Relaxed crystal structures

GaAlTe2 (Pna21), relaxed in r2SCAN:
{"group": "Pna2_1", "cell": {"a": 7.451, "b": 10.052, "c": 7.051}, "sites": [["Al", "4a", 0.0396, 0.132, 0.003], ["Ga", "4a", 0.2888, 0.8523, 0.087], ["Te", "4a", 0.0876, 0.0954, 0.3692], ["Te", "4a", 0.1272, 0.6583, 0.371]]}

GaAlTe2 (I4/mcm), relaxed in r2SCAN:
{"group": "I4/mcm", "cell": {"a": 8.308, "c": 6.72}, "sites": [["Ga", "4a", 0, 0, 0.25], ["Al", "4b", 0, 0.5, 0.25], ["Te", "8h", 0.1732, 0.6732, 0]]}

GaAlTe2 (Pmn21), relaxed in r2SCAN:
{"group": "Pmn2_1", "cell": {"a": 4.173, "b": 9.441, "c": 6.701}, "sites": [["Al", "2a", 0, 0.3774, 0.075], ["Ga", "2a", 0, 0.1243, 0.9673], ["Te", "2a", 0, 0.5908, 0.8147], ["Te", "2a", 0, 0.9061, 0.2218]]}

CuGaTe2 (Pna21), relaxed in r2SCAN:
{"group": "Pna2_1", "cell": {"a": 7.341, "b": 8.498, "c": 7.008}, "sites": [["Ga", "4a", 0.0797, 0.1261, 0], ["Cu", "4a", 0.087, 0.6252, 0.0028], ["Te", "4a", 0.084, 0.1313, 0.379], ["Te", "4a", 0.0821, 0.6179, 0.3695]]}

TlGaTe2 (Pnma), relaxed in r2SCAN:
{"group": "Pnma", "cell": {"a": 7.1, "b": 4.266, "c": 17.835}, "sites": [["Tl", "4c", 0.1603, 0.25, 0.0521], ["Ga", "4c", 0.707, 0.75, 0.179], ["Te", "4c", 0.6064, 0.25, 0.0984], ["Te", "4c", 0.5781, 0.75, 0.3159]]}

AgGaTe2 (Pna21), relaxed in r2SCAN:
{"group": "Pna2_1", "cell": {"a": 7.569, "b": 8.921, "c": 7.285}, "sites": [["Ga", "4a", 0.0729, 0.1271, 0], ["Ag", "4a", 0.0917, 0.6241, 0.0059], ["Te", "4a", 0.0672, 0.1182, 0.3639], ["Te", "4a", 0.0946, 0.6307, 0.3874]]}
